Relaxed crystal structures

CaTiO3 (Fd-3m), relaxed in r2SCAN:
{"group": "Fd-3m", "origin": 2, "cell": {"a": 10.021}, "sites": [["Ca", "16d", 0.5, 0.5, 0.5], ["Ti", "16c", 0, 0, 0], ["O", "48f", 0.3338, 0.125, 0.125]]}

CaTi6O13 (P-1), relaxed in r2SCAN:
{"group": "P-1", "cell": {"a": 5.837, "b": 6.325, "c": 7.598, "alpha": 66.87, "beta": 105.24, "gamma": 75.31}, "sites": [["Ca", "1a", 0, 0, 0], ["Ti", "2i", 0.2752, 0.4823, 0.5107], ["Ti", "2i", 0.6116, 0.6943, 0.0058], ["Ti", "2i", 0.9329, 0.822, 0.6468], ["O", "2i", 0.3383, 0.1734, 0.5374], ["O", "2i", 0.7085, 0.3149, 0.1215], ["O", "2i", 0.0994, 0.4488, 0.7101], ["O", "2i", 0.3988, 0.6084, 0.2969], ["O", "2i", 0.8099, 0.7657, 0.8657], ["O", "2i", 0.1049, 0.8528, 0.4348], ["O", "1d", 0.5, 0, 0]]}

CaTi6O13 (P-1), relaxed in r2SCAN:
{"group": "P-1", "cell": {"a": 5.291, "b": 5.314, "c": 9.499, "alpha": 74.05, "beta": 87.13, "gamma": 86.61}, "sites": [["Ca", "1a", 0, 0, 0], ["Ti", "2i", 0.5206, 0.2716, 0.1316], ["Ti", "2i", 0.5806, 0.2601, 0.7397], ["Ti", "2i", 0.8385, 0.3174, 0.4572], ["O", "2i", 0.2405, 0.0799, 0.1742], ["O", "2i", 0.305, 0.0513, 0.8255], ["O", "2i", 0.5277, 0.2329, 0.5615], ["O", "2i", 0.6407, 0.4127, 0.2763], ["O", "2i", 0.6666, 0.3674, 0.938], ["O", "2i", 0.9015, 0.4321, 0.6286], ["O", "1b", 0, 0, 0.5]]}

CaPd4Ti2O13 (P-1), relaxed in r2SCAN:
{"group": "P-1", "cell": {"a": 5.236, "b": 5.18, "c": 9.216, "alpha": 79.83, "beta": 88.11, "gamma": 83.15}, "sites": [["Ca", "1a", 0, 0, 0], ["Pd", "2i", 0.4651, 0.2301, 0.0885], ["Pd", "2i", 0.6281, 0.3139, 0.7535], ["Ti", "2i", 0.8033, 0.3119, 0.4541], ["O", "2i", 0.1948, 0.0519, 0.2047], ["O", "2i", 0.3584, 0.1427, 0.8916], ["O", "2i", 0.5058, 0.2546, 0.5686], ["O", "2i", 0.5957, 0.3381, 0.2705], ["O", "2i", 0.7333, 0.4097, 0.9501], ["O", "2i", 0.9045, 0.4522, 0.6218], ["O", "1b", 0, 0, 0.5]]}

CaTi4O9 (P4/m), relaxed in r2SCAN:
{"group": "P4/m", "cell": {"a": 6.422, "c": 3.716}, "sites": [["Ca", "1b", 0, 0, 0.5], ["Ti", "4j", 0.389, 0.1948, 0], ["O", "4j", 0.3199, 0.8976, 0], ["O", "4k", 0.3437, 0.1831, 0.5], ["O", "1c", 0.5, 0.5, 0]]}

CaTi4O9 (P4), relaxed in r2SCAN:
{"group": "P4", "cell": {"a": 6.363, "c": 3.872}, "sites": [["Ca", "1a", 0, 0, 0.58], ["Ti", "4d", 0.3817, 0.1957, 0.0718], ["O", "4d", 0.3153, 0.8979, 0.0117], ["O", "4d", 0.3474, 0.1816, 0.513], ["O", "1b", 0.5, 0.5, 1.0383]]}

CaTi2O5 (C2/m), relaxed in r2SCAN:
{"group": "C2/m", "cell": {"a": 6.161, "b": 10.29, "c": 6.066, "beta": 109.53}, "sites": [["Ca", "4g", 0, 0.3375, 0], ["Ti", "2a", 0, 0, 0], ["Ti", "2d", 0, 0.5, 0.5], ["Ti", "4h", 0, 0.2046, 0.5], ["O", "4i", 0.3256, 0, 0.1673], ["O", "8j", 0.0653, 0.1445, 0.8097], ["O", "8j", 0.328, 0.1437, 0.5638]]}

CaTi2O5 (C2/m), relaxed in PBEsol:
{"group": "C2/m", "cell": {"a": 6.137, "b": 10.255, "c": 6.041, "beta": 109.47}, "sites": [["Ca", "4g", 0, 0.3374, 0], ["Ti", "2a", 0, 0, 0], ["Ti", "2d", 0, 0.5, 0.5], ["Ti", "4h", 0, 0.2051, 0.5], ["O", "4i", 0.3264, 0, 0.1667], ["O", "8j", 0.065, 0.1447, 0.81], ["O", "8j", 0.3273, 0.1436, 0.564]]}

CaTi2O5 (C2/m), relaxed in r2SCAN:
{"group": "C2/m", "cell": {"a": 10.532, "b": 5.125, "c": 6.934, "beta": 105.56}, "sites": [["Ca", "4i", 0.6667, 0, 0.5887], ["Ti", "4i", -0.0122, 0, 0.7191], ["Ti", "4i", 0.702, 0, 0.089], ["O", "8j", 0.1389, 0.2372, 0.8722], ["O", "8j", 0.8534, 0.254, 0.7358], ["O", "4h", 0, 0.2193, 0.5]]}

CaTi2O5 (P-1), relaxed in r2SCAN:
{"group": "P-1", "cell": {"a": 5.79, "b": 5.144, "c": 6.953, "alpha": 88.5, "beta": 104.93, "gamma": 114.2}, "sites": [["Ca", "2i", 0.3331, 0.6735, 0.5886], ["Ti", "2i", 0.9769, 0.9863, 0.7175], ["Ti", "2i", 0.4061, 0.6937, 0.0885], ["O", "2i", 0.2779, 0.3834, 0.8777], ["O", "2i", 0.2779, 0.9075, 0.8671], ["O", "2i", 0.7086, 0.0853, 0.735], ["O", "2i", 0.7029, 0.5741, 0.7347], ["O", "2i", 0.0292, 0.231, 0.5075]]}

Ca2Ti5O12 (P-1), relaxed in r2SCAN:
{"group": "P-1", "cell": {"a": 6.085, "b": 6.011, "c": 5.934, "alpha": 99.29, "beta": 97.34, "gamma": 102.02}, "sites": [["Ti", "1a", 0, 0, 0], ["Ca", "2i", 0.2759, 0.5889, 0.1389], ["Ti", "2i", 0.1674, 0.3574, 0.5891], ["Ti", "2i", 0.4979, 0.8697, 0.7146], ["O", "2i", 0.1698, 0.2093, 0.2816], ["O", "2i", 0.4319, 0.5756, 0.7882], ["O", "2i", 0.5825, 0.8535, 0.3935], ["O", "2i", 0.6998, 0.0618, 0.0053], ["O", "2i", 0.8344, 0.3393, 0.4893], ["O", "2i", 0.9314, 0.7288, 0.1475]]}

CaTi4O9 (I-4), relaxed in r2SCAN:
{"group": "I-4", "cell": {"a": 7.793, "c": 5.2}, "sites": [["Ca", "2a", 0, 0, 0], ["Ti", "8g", 0.3543, 0.2152, 0.8837], ["O", "8g", 0.2459, 0.1176, 0.1625], ["O", "8g", 0.1962, 0.0797, 0.6554], ["O", "2c", 0, 0.5, 0.25]]}
